Relaxed point defects in AgAlZn2Te4 (I-42m)

Each is one defect in a periodic cell, named by the atoms that it adds and removes. Nearby atoms may have rearranged, and its site needn't be the most stable one. Unless it was free, the lattice is the bulk crystal's, which may come from another functional.

Si in place of one Al atom (Ag6Al5SiTe24Zn12, charge -1), relaxed in r2SCAN+rVV10:
48
Lattice="3.1003 -9.3009 -6.0672 3.1003 9.3009 -6.0672 9.3009 -3.1003 6.0672" pbc="T T T"
Ag 6.209 0.008 -12.103
Zn 9.326 -0.134 -9.133
Zn 6.076 3.124 -9.12
Zn 6.166 -3.081 -9.049
Te 4.678 -4.71 -7.581
Te 7.683 -1.484 -7.572
Te 4.685 1.513 -7.56
Si 7.283 1.114 -7.077
Al 6.194 -6.222 -6.059
Al 6.174 6.167 -6.073
Ag 9.28 -3.104 -5.991
Ag 3.201 -2.986 -5.963
Ag 9.219 2.968 -6.006
Te 4.856 -1.342 -4.622
Te 4.71 -7.699 -4.479
Te 7.632 -4.701 -4.473
Te 13.879 -4.702 -4.495
Te 10.927 -1.482 -4.493
Te 4.684 4.727 -4.463
Te 7.557 1.393 -4.418
Zn 6.017 -3.029 -3.097
Zn 3.167 -0.191 -3.093
Zn 9.288 -6.176 -3.042
Zn 12.415 -3.092 -2.99
Zn 9.282 -0.026 -3.021
Zn 6.155 3.098 -2.988
Zn 12.383 3.08 -3.029
Zn 9.294 6.159 -3.042
Te 10.785 -10.82 -1.555
Te 7.822 -7.854 -1.587
Te 7.795 -1.669 -1.577
Te 4.539 1.571 -1.553
Te 4.555 -4.621 -1.543
Te 10.795 -4.61 -1.534
Te 1.572 -1.634 -1.533
Te 10.77 1.595 -1.533
Te 7.781 4.597 -1.524
Al 9.304 -9.306 -0.01
Al 9.287 -3.112 0.003
Ag 6.241 0.008 -0.045
Al 9.285 3.098 0.018
Ag 12.357 0.008 0.082
Te 10.782 -7.75 1.489
Te 7.78 -4.64 1.529
Te 4.64 -1.646 1.49
Te 10.791 -1.677 1.6
Te 7.806 1.594 1.571
Zn 9.323 -0.024 3.044

Si in place of one Al atom (Ag6Al5SiTe24Zn12, charge -3), relaxed in r2SCAN+rVV10:
48
Lattice="3.1003 -9.3009 -6.0672 3.1003 9.3009 -6.0672 9.3009 -3.1003 6.0672" pbc="T T T"
Zn 6.172 -3.155 -9.212
Te 4.302 1.773 -8.324
Zn 7.216 2.229 -8.017
Te 7.471 -1.364 -7.84
Te 4.693 -4.695 -7.629
Si 6.084 0.666 -6.647
Ag 8.955 -2.955 -6.205
Al 6.205 -6.227 -6.105
Ag 3.195 2.892 -6.111
Al 6.204 6.16 -6.052
Ag 15.406 -3.078 -5.995
Ag 3.159 -3.008 -5.992
Ag 9.246 3.038 -5.94
Te 10.667 -1.413 -4.711
Te 4.833 -1.418 -4.557
Te 4.713 -7.652 -4.547
Te 7.646 -4.689 -4.529
Te 13.759 -4.703 -4.493
Te 4.742 4.606 -4.544
Te 7.768 1.41 -4.316
Zn 6.171 -9.373 -3.164
Zn 12.047 -3.087 -3.165
Zn 9.216 -6.216 -3.053
Zn 6.127 -3.019 -3.053
Zn 3.183 -0.18 -3.039
Zn 6.34 3.076 -3.025
Zn 9.309 6.2 -2.978
Zn 9.439 0.117 -2.899
Te 7.711 -7.819 -1.614
Te 10.713 -4.653 -1.551
Te 7.885 -1.615 -1.564
Te 4.6 1.615 -1.599
Te 10.747 -10.724 -1.52
Te 4.654 -4.516 -1.503
Te 1.582 -1.597 -1.461
Te 7.728 4.698 -1.476
Te 10.902 1.692 -1.411
Ag 6.215 -0.015 -0.06
Al 9.244 -9.17 0.035
Al 9.283 -3.119 0.027
Al 9.245 3.131 -0.023
Te 10.812 -7.751 1.504
Te 4.647 -1.647 1.531
Te 7.786 1.596 1.546
Te 7.806 -4.589 1.615
Te 10.826 -1.677 1.595
Zn 9.382 -6.209 2.994
Zn 9.324 -0.021 3.032

Si in place of one Al atom (Ag6Al5SiTe24Zn12, charge -2, atomic moments summing to 0.6 μB), relaxed in r2SCAN+rVV10:
48
Lattice="3.1003 -9.3009 -6.0672 3.1003 9.3009 -6.0672 9.3009 -3.1003 6.0672" pbc="T T T"
Zn 6.111 -3.167 -9.179
Zn 7.341 2.306 -8.125
Te 4.404 1.605 -7.94
Te 7.604 -1.498 -7.817
Te 4.636 -4.688 -7.597
Si 6.488 0.634 -6.695
Al 6.183 -6.203 -6.105
Ag 9.109 -3.007 -6.109
Ag 9.239 3.153 -6.06
Al 6.173 6.163 -6.081
Ag 15.414 -3.106 -6.046
Ag 3.082 -3.039 -5.89
Te 4.817 -1.298 -4.692
Te 4.738 -7.723 -4.566
Te 10.762 -1.425 -4.603
Te 7.63 -4.686 -4.526
Te 13.781 -4.695 -4.496
Te 4.693 4.651 -4.544
Te 7.74 1.559 -4.363
Zn 6.223 -9.424 -3.186
Zn 6.121 -2.92 -3.184
Zn 12.144 -3.116 -3.071
Zn 3.158 -0.139 -3.099
Zn 9.195 -6.211 -3.037
Zn 9.339 0.075 -2.957
Zn 6.22 3.125 -2.992
Zn 9.302 6.179 -2.996
Te 7.707 -7.844 -1.6
Te 4.615 -4.443 -1.628
Te 7.827 -1.604 -1.584
Te 4.556 1.615 -1.593
Te 10.719 -10.751 -1.512
Te 10.698 -4.668 -1.526
Te 1.581 -1.598 -1.519
Te 10.824 1.672 -1.486
Te 7.745 4.667 -1.489
Ag 6.205 0.019 -0.064
Al 9.263 -9.181 0.05
Al 9.253 -3.105 0.005
Ag 12.347 -0.101 0.03
Al 9.243 3.114 -0.006
Te 4.666 -1.679 1.482
Te 10.831 -7.877 1.617
Te 7.801 -4.599 1.593
Te 10.742 -1.656 1.612
Te 7.761 1.609 1.561
Zn 9.371 -6.235 2.971
Zn 9.264 -0.014 3.063

Si in place of one Al atom (Ag12Al11SiTe48Zn24, charge +1), relaxed in r2SCAN+rVV10:
96
Lattice="-9.3009 -9.3009 -6.0672 9.3009 -9.3009 -6.0672 6.2006 -6.2006 12.1345" pbc="T T T"
Te 1.605 -16.991 -10.585
Zn 0.045 -15.483 -9.092
Te 1.464 -20.054 -7.578
Te -4.693 -13.883 -7.607
Te 1.506 -13.874 -7.611
Si 0.004 -18.599 -6.069
Ag -3.094 -15.502 -6.066
Ag 3.089 -15.507 -6.073
Al -6.203 -12.39 -6.059
Al 0.005 -12.376 -6.067
Al 6.192 -12.411 -6.078
Ag -3.114 -9.299 -6.055
Te 1.451 -17.137 -4.556
Te 4.725 -20.098 -4.523
Te -1.499 -13.874 -4.528
Te 4.706 -13.909 -4.517
Te -4.726 -10.897 -4.489
Te 1.5 -10.889 -4.519
Te 7.688 -10.906 -4.522
Te -1.488 -7.681 -4.531
Te 4.73 -7.693 -4.488
Zn 3.09 -12.413 -3.055
Zn 3.106 -18.647 -3.039
Zn -0.057 -15.482 -3.028
Zn 6.195 -15.524 -3.044
Zn -3.09 -12.376 -3.028
Zn 9.242 -12.404 -3.019
Zn 0.009 -9.276 -3.039
Zn 6.181 -9.35 -3.029
Zn -6.177 -9.244 -3.032
Zn -3.08 -6.18 -3.043
Zn 3.117 -6.192 -3.02
Te 4.606 -23.191 -1.555
Te 4.569 -17.008 -1.573
Te -4.589 -13.992 -1.561
Te 1.605 -14.031 -1.58
Te -1.59 -10.781 -1.558
Te -1.592 -4.584 -1.55
Te 1.61 -20.209 -1.538
Te 7.794 -14.027 -1.542
Te 4.575 -10.81 -1.545
Te -4.573 -7.789 -1.546
Te 1.607 -7.787 -1.548
Te 7.842 -7.844 -1.511
Al 3.119 -21.714 0.009
Ag -0.001 -18.598 0.01
Ag 6.178 -18.608 0
Al -3.108 -15.486 0.009
Al 3.103 -15.502 -0.003
Al 9.305 -15.522 -0.005
Ag -6.196 -12.395 -0.001
Ag 0.003 -12.412 -0.018
Ag 6.205 -12.4 0.004
Al -3.082 -9.295 -0.001
Al 3.079 -9.302 -0.004
Ag 0.011 -6.18 0.018
Te 7.803 -17.003 1.547
Te 10.814 -14.029 1.535
Te 1.602 -10.806 1.546
Te 7.85 -10.758 1.506
Te 4.577 -7.795 1.534
Te 4.598 -20.225 1.58
Te 1.619 -16.992 1.555
Te -1.598 -14.007 1.551
Te 4.603 -14.008 1.551
Te -1.593 -7.807 1.554
Te 1.598 -4.555 1.584
Zn 3.119 -18.587 3.046
Zn 9.321 -18.588 3.028
Zn 0.019 -15.492 3.035
Zn 6.221 -15.496 3.037
Zn 12.425 -15.508 3.041
Zn -3.076 -12.397 3.043
Zn 3.107 -12.397 3.03
Zn 9.368 -12.418 3.02
Zn 0.014 -9.302 3.034
Zn 6.188 -9.25 3.017
Zn 3.099 -6.181 3.033
Te -1.477 -17.1 4.511
Te 4.711 -17.086 4.522
Te 10.912 -17.095 4.52
Te 1.502 -13.883 4.518
Te 7.717 -13.864 4.49
Te -1.49 -10.896 4.521
Te 4.74 -10.903 4.479
Te 1.509 -7.694 4.507
Te 7.689 -7.692 4.521
Ag 3.121 -9.31 6.048
Ag 9.307 -15.476 6.069
Al 0.008 -12.388 6.065
Al 6.217 -12.389 6.062
Te 1.505 -10.9 7.613
Te 7.704 -10.909 7.627
Te 4.713 -7.7 7.613
Zn 6.217 -9.292 9.104
Ag 6.206 -6.205 12.129

Si in place of one Al atom (Ag12Al11SiTe48Zn24, atomic moments summing to 0.6 μB), relaxed in r2SCAN+rVV10:
96
Lattice="-9.3009 -9.3009 -6.0672 9.3009 -9.3009 -6.0672 6.2006 -6.2006 12.1345" pbc="T T T"
Te 1.606 -16.991 -10.592
Zn 0.005 -15.474 -9.13
Te 1.52 -20.104 -7.666
Te -1.509 -17.079 -7.671
Te 1.493 -13.895 -7.618
Ag 3.09 -15.518 -6.059
Al -0.001 -12.404 -6.067
Al 6.195 -12.4 -6.068
Ag 3.093 -9.319 -6.06
Ag 9.294 -9.303 -6.068
Te 4.707 -20.1 -4.519
Te 1.495 -17.112 -4.494
Te -1.491 -13.902 -4.517
Te 4.709 -13.902 -4.518
Te -4.693 -10.917 -4.527
Te 1.493 -10.922 -4.505
Te 7.688 -10.91 -4.516
Te -1.498 -7.701 -4.51
Te 4.693 -7.69 -4.532
Zn 9.306 -12.409 -3.053
Zn -6.179 -9.292 -3.064
Zn 6.186 -9.295 -3.056
Zn 3.112 -18.612 -3.028
Zn 0.002 -15.502 -3.025
Zn 6.211 -15.495 -3.028
Zn -3.094 -12.409 -3.036
Zn 3.111 -12.409 -3.032
Zn 0.004 -9.307 -3.034
Zn -3.095 -6.199 -3.033
Zn 3.102 -6.201 -3.035
Te 4.594 -16.987 -1.555
Te -1.61 -10.795 -1.553
Te 4.597 -10.791 -1.553
Te -4.594 -7.808 -1.557
Te 1.605 -7.808 -1.557
Te -1.608 -4.588 -1.552
Te 4.593 -4.593 -1.555
Te 1.608 -14.006 -1.548
Te 7.813 -13.998 -1.55
Ag 6.204 -18.592 -0.009
Al 3.098 -15.501 0.001
Al 9.299 -15.498 0.003
Ag -0.007 -12.403 0.001
Ag 6.206 -12.389 0.009
Ag 12.386 -12.398 -0.004
Al -3.103 -9.301 -0.001
Al 3.096 -9.302 -0.002
Si 9.276 -9.321 -0.002
Ag -0.008 -6.206 -0.003
Ag 6.202 -6.209 -0.002
Al 3.099 -3.1 -0.006
Te 4.59 -20.193 1.535
Te 4.593 -14.011 1.55
Te 1.606 -10.799 1.55
Te 1.611 -4.605 1.539
Te 1.609 -16.996 1.553
Te 7.813 -17 1.552
Te -1.611 -14.01 1.557
Te 10.79 -14.006 1.559
Te 7.773 -10.824 1.628
Te -1.611 -7.81 1.556
Te 4.596 -7.817 1.554
Zn 3.103 -18.603 3.032
Zn 9.305 -18.605 3.037
Zn 0.003 -15.503 3.029
Zn 6.198 -15.512 3.023
Zn 12.402 -15.504 3.029
Zn -3.099 -12.402 3.033
Zn 3.1 -12.409 3.028
Zn 0.007 -9.299 3.029
Zn 3.107 -6.204 3.03
Zn 9.299 -12.429 3.068
Zn 6.171 -9.3 3.076
Te -1.493 -17.105 4.512
Te 4.708 -17.114 4.51
Te 10.907 -17.107 4.512
Te 1.49 -13.894 4.511
Te 7.677 -13.919 4.531
Te 13.889 -13.894 4.511
Te -1.492 -10.904 4.506
Te 4.678 -10.916 4.537
Te 10.905 -10.909 4.516
Te 1.49 -7.687 4.513
Te 7.691 -7.691 4.524
Te 4.705 -4.707 4.515
Ag 3.103 -15.5 6.056
Al -0.001 -12.396 6.061
Al 6.192 -12.406 6.074
Al 12.399 -12.398 6.064
Ag 3.083 -9.291 6.08
Ag 9.297 -9.303 6.074
Al 6.196 -6.198 6.071
Te 1.489 -10.912 7.625
Te 7.69 -10.913 7.623
Te 4.708 -7.695 7.622
Zn 6.206 -9.3 9.101

Si in place of one Al atom (Ag6Al5SiTe24Zn12, charge +1), relaxed in HSE06:
48
Lattice="3.1003 -9.3009 -6.0672 3.1003 9.3009 -6.0672 9.3009 -3.1003 6.0672" pbc="T T T"
Zn 6.141 -3.102 -9.099
Te 4.7 -4.722 -7.604
Te 7.644 -1.447 -7.556
Te 4.756 1.448 -7.559
Al 6.199 -6.203 -6.072
Ag 9.32 -3.099 -6.058
Si 6.2 0.001 -6.066
Ag 3.096 -3.11 -6.046
Te 4.758 -1.445 -4.572
Te 7.645 1.451 -4.57
Te 4.714 -7.7 -4.528
Te 7.701 -4.724 -4.534
Te 13.894 -4.708 -4.549
Te 10.953 -1.504 -4.509
Te 4.694 4.75 -4.52
Zn 3.083 0.051 -3.053
Zn 6.216 -9.252 -3.016
Zn 3.159 -6.198 -3.025
Zn 9.307 -6.211 -3.037
Zn 12.401 -3.16 -3.025
Zn 6.258 -3.109 -3.041
Zn 9.314 -0.048 -3.043
Zn 6.145 3.111 -3.037
Zn 9.298 6.196 -3.035
Te 4.595 -4.547 -1.554
Te 1.63 -1.609 -1.588
Te 10.769 1.609 -1.571
Te 7.801 4.569 -1.569
Te 10.786 -10.798 -1.549
Te 7.828 -7.807 -1.52
Te 10.778 -4.6 -1.531
Te 7.801 -1.599 -1.537
Te 4.587 1.602 -1.542
Al 9.325 -9.308 0.001
Ag 6.181 -6.194 -0.016
Al 3.093 -3.075 -0.006
Al 9.282 -3.109 -0.004
Ag 0.018 -0.007 -0.026
Ag 6.181 -0.008 0.038
Ag 12.396 0.017 0.007
Al 9.287 3.088 -0.008
Te 7.795 -4.598 1.54
Te 10.771 -1.604 1.524
Te 7.814 1.61 1.546
Te 10.803 -7.837 1.579
Te 4.557 -1.61 1.581
Zn 9.295 -6.202 3.023
Zn 9.291 -0.006 3.034

Si in place of one Al atom (Ag6Al5SiTe24Zn12, charge -1), loosely relaxed in HSE06:
48
Lattice="3.1003 -9.3009 -6.0672 3.1003 9.3009 -6.0672 9.3009 -3.1003 6.0672" pbc="T T T"
Ag 6.214 0.015 -12.098
Zn 9.326 -0.144 -9.14
Zn 6.067 3.126 -9.119
Zn 6.17 -3.065 -9.046
Te 4.689 -4.71 -7.575
Te 7.672 -1.454 -7.558
Te 4.712 1.497 -7.544
Si 7.275 1.104 -7.077
Al 6.188 -6.227 -6.056
Al 6.174 6.157 -6.076
Ag 9.272 -3.096 -5.994
Ag 3.207 -2.982 -5.952
Ag 9.226 2.977 -5.99
Ag 3.066 3.1 -5.987
Te 4.879 -1.325 -4.617
Te 4.717 -7.69 -4.464
Te 7.622 -4.711 -4.486
Te 13.87 -4.712 -4.512
Te 10.935 -1.48 -4.497
Te 7.538 1.377 -4.455
Te 4.687 4.735 -4.468
Zn 6.018 -3.031 -3.084
Zn 3.171 -0.188 -3.093
Zn 9.276 -6.182 -3.033
Zn 12.422 -3.095 -2.983
Zn 9.279 -0.017 -3.038
Zn 6.159 3.099 -2.997
Zn 12.382 3.078 -3.028
Zn 9.294 6.158 -3.049
Te 7.797 -7.858 -1.573
Te 7.807 -1.662 -1.573
Te 10.777 -10.815 -1.546
Te 4.555 -4.637 -1.529
Te 10.794 -4.604 -1.527
Te 1.578 -1.639 -1.521
Te 4.54 1.585 -1.549
Te 10.771 1.593 -1.526
Te 7.784 4.598 -1.515
Al 9.294 -9.306 -0.017
Al 9.284 -3.115 -0.002
Ag 6.242 0.014 -0.047
Al 9.285 3.094 0.008
Te 10.768 -7.763 1.474
Te 7.79 -4.632 1.526
Te 4.634 -1.66 1.47
Te 10.783 -1.687 1.582
Te 7.813 1.607 1.567
Zn 9.324 -0.028 3.046

Si in place of one Al atom (Ag6Al5SiTe24Zn12, charge -2, atomic moments summing to 0.6 μB), loosely relaxed in HSE06:
48
Lattice="3.1003 -9.3009 -6.0672 3.1003 9.3009 -6.0672 9.3009 -3.1003 6.0672" pbc="T T T"
Zn 6.115 -3.163 -9.195
Zn 7.332 2.31 -8.159
Te 4.417 1.603 -7.928
Te 7.588 -1.479 -7.809
Te 4.647 -4.683 -7.592
Si 6.491 0.639 -6.707
Al 6.187 -6.198 -6.11
Ag 9.108 -2.994 -6.107
Al 6.167 6.162 -6.078
Ag 15.408 -3.103 -6.045
Ag 9.244 3.153 -6.047
Ag 3.084 -3.038 -5.876
Te 4.827 -1.288 -4.691
Te 4.755 -7.72 -4.586
Te 10.774 -1.418 -4.593
Te 7.614 -4.687 -4.539
Te 13.767 -4.706 -4.514
Te 4.707 4.648 -4.543
Te 7.726 1.544 -4.387
Zn 6.216 -9.43 -3.188
Zn 6.107 -2.92 -3.178
Zn 12.152 -3.119 -3.06
Zn 3.16 -0.148 -3.095
Zn 9.181 -6.21 -3.039
Zn 9.341 0.088 -2.952
Zn 6.23 3.116 -2.985
Zn 9.305 6.183 -3
Te 7.698 -7.848 -1.593
Te 4.613 -4.447 -1.61
Te 7.83 -1.605 -1.58
Te 4.553 1.621 -1.585
Te 10.71 -10.736 -1.503
Te 10.691 -4.665 -1.516
Te 1.578 -1.609 -1.509
Te 10.831 1.675 -1.468
Te 7.752 4.671 -1.476
Ag 6.206 0.023 -0.064
Al 9.254 -3.103 0.003
Ag 12.36 -0.102 0.034
Al 9.242 3.109 -0.011
Al 9.251 -9.179 0.05
Te 4.659 -1.688 1.465
Te 10.825 -7.906 1.61
Te 7.814 -4.592 1.586
Te 10.743 -1.668 1.599
Te 7.766 1.62 1.56
Zn 9.372 -6.254 2.968
Zn 9.267 -0.013 3.06

Si in place of one Al atom (Ag6Al5SiTe24Zn12, charge -3), loosely relaxed in HSE06:
48
Lattice="3.1003 -9.3009 -6.0672 3.1003 9.3009 -6.0672 9.3009 -3.1003 6.0672" pbc="T T T"
Zn 6.169 -3.155 -9.223
Te 4.307 1.782 -8.334
Zn 7.224 2.238 -8.038
Te 7.453 -1.349 -7.843
Te 4.699 -4.693 -7.623
Si 6.079 0.67 -6.672
Ag 8.953 -2.933 -6.203
Al 6.206 -6.221 -6.108
Ag 3.209 2.878 -6.102
Ag 15.408 -3.072 -5.992
Ag 3.16 -3.007 -5.969
Al 6.192 6.158 -6.046
Ag 9.254 3.048 -5.933
Te 10.679 -1.391 -4.703
Te 4.727 -7.647 -4.56
Te 4.852 -1.391 -4.563
Te 7.633 -4.69 -4.546
Te 13.75 -4.71 -4.511
Te 4.751 4.601 -4.538
Te 7.757 1.405 -4.344
Zn 6.158 -9.392 -3.181
Zn 12.045 -3.089 -3.167
Zn 9.201 -6.224 -3.059
Zn 6.116 -3.01 -3.054
Zn 3.197 -0.183 -3.027
Zn 6.349 3.066 -3.016
Zn 9.307 6.207 -2.977
Zn 9.423 0.119 -2.896
Te 7.693 -7.834 -1.614
Te 7.885 -1.62 -1.551
Te 4.599 1.63 -1.583
Te 10.741 -10.715 -1.507
Te 10.706 -4.656 -1.545
Te 4.654 -4.504 -1.488
Te 1.581 -1.6 -1.45
Te 7.735 4.702 -1.456
Te 10.912 1.678 -1.396
Ag 6.219 -0.006 -0.062
Al 9.239 -9.167 0.029
Al 9.283 -3.121 0.03
Al 9.254 3.125 -0.034
Te 10.803 -7.796 1.513
Te 4.645 -1.659 1.503
Te 7.802 1.606 1.543
Te 7.816 -4.58 1.62
Te 10.825 -1.693 1.591
Zn 9.384 -6.229 3
Zn 9.326 -0.029 3.035
